Relaxed point defects in Na2N3C2B5 (C2)

Each is one defect in a periodic cell, named by the atoms that it adds and removes. Nearby atoms may have rearranged, and its site needn't be the most stable one. Unless it was free, the lattice is the bulk crystal's, which may come from another functional.

One N vacancy (B40C16N23Na16, net moment 1 μB), relaxed in r2SCAN:
95
Lattice="-2.6098 -8.9836 4.5048 0 17.9672 0 -10.3749 0 -4.469" pbc="T T T"
B -10.4 -0.723 -2.26
C -10.375 0.819 -2.303
B -9.03 1.495 -2.276
B -10.343 3.655 -2.264
C -10.387 5.166 -2.305
B -9.073 5.954 -2.26
B -10.387 8.185 -2.267
C -10.366 9.71 -2.317
B -10.387 12.705 -2.255
C -10.367 14.231 -2.323
B -9.07 14.999 -2.275
N -9.093 -1.471 -2.241
B -7.801 -0.743 -2.182
N -7.768 0.736 -2.223
B -6.467 1.46 -2.18
N -9.054 2.966 -2.249
B -7.786 3.739 -2.18
N -7.787 5.217 -2.213
B -6.485 5.95 -2.183
N -9.096 7.445 -2.229
B -7.821 8.219 -2.18
B -5.196 8.239 -2.235
N -7.799 9.712 -2.203
N -5.202 9.719 -2.234
B -6.498 10.444 -2.175
B -9.07 10.48 -2.248
N -9.091 11.971 -2.198
B -7.818 12.736 -2.159
B -5.2 12.732 -2.236
N -7.794 14.226 -2.208
N -5.19 14.211 -2.233
B -6.486 14.942 -2.179
C -6.489 2.976 -2.115
C -6.513 7.466 -2.126
C -6.518 11.966 -2.116
C -6.501 16.458 -2.125
Na -11.458 -4.452 -0.008
Na -4.923 -2.183 -0.019
Na -11.436 0.226 -0.018
Na -4.914 2.304 -0.025
Na -11.424 4.503 0.005
Na -1.561 4.503 0.031
Na -4.932 6.794 -0.028
Na -11.424 9.028 -0.006
Na -1.56 9.028 0.042
Na -4.936 11.289 -0.031
Na -1.526 13.515 0.043
Na -8.062 -2.183 0.055
Na -1.549 0.226 0.053
Na -8.071 2.304 0.061
Na -8.052 6.794 0.064
Na -8.049 11.289 0.067
B -6.486 -7.523 2.211
C -6.467 -6.002 2.151
N -3.894 -5.996 2.234
B -5.167 -5.232 2.194
N -5.19 -3.741 2.244
B -6.499 -3.026 2.215
C -6.484 -1.509 2.16
B -5.183 -0.743 2.217
B -6.518 1.46 2.215
C -6.496 2.976 2.151
B -5.199 3.739 2.216
N -5.197 5.217 2.249
B -6.5 5.95 2.219
C -6.472 7.466 2.162
B -5.164 8.219 2.216
N -5.186 9.712 2.239
N -7.783 -8.249 2.27
B -2.598 -5.262 2.291
B -7.785 -5.235 2.272
N -7.794 -3.756 2.269
B -3.915 -2.968 2.311
B -1.305 -2.958 2.252
N -3.892 -1.471 2.277
N -1.305 -1.466 2.252
B -2.585 -0.723 2.295
N -5.217 0.736 2.259
C -2.609 0.819 2.339
B -3.955 1.495 2.312
B -1.305 1.678 2.252
N -3.931 2.966 2.285
B -2.642 3.655 2.3
C -2.598 5.166 2.341
B -3.911 5.954 2.296
B -1.305 5.971 2.252
N -3.889 7.445 2.265
N -1.305 7.451 2.252
B -7.789 8.239 2.27
B -2.597 8.185 2.302
B -3.915 10.48 2.283
B -1.305 10.486 2.252
N -1.305 11.973 2.252
C -2.618 -3.737 2.359
C -2.618 9.71 2.353
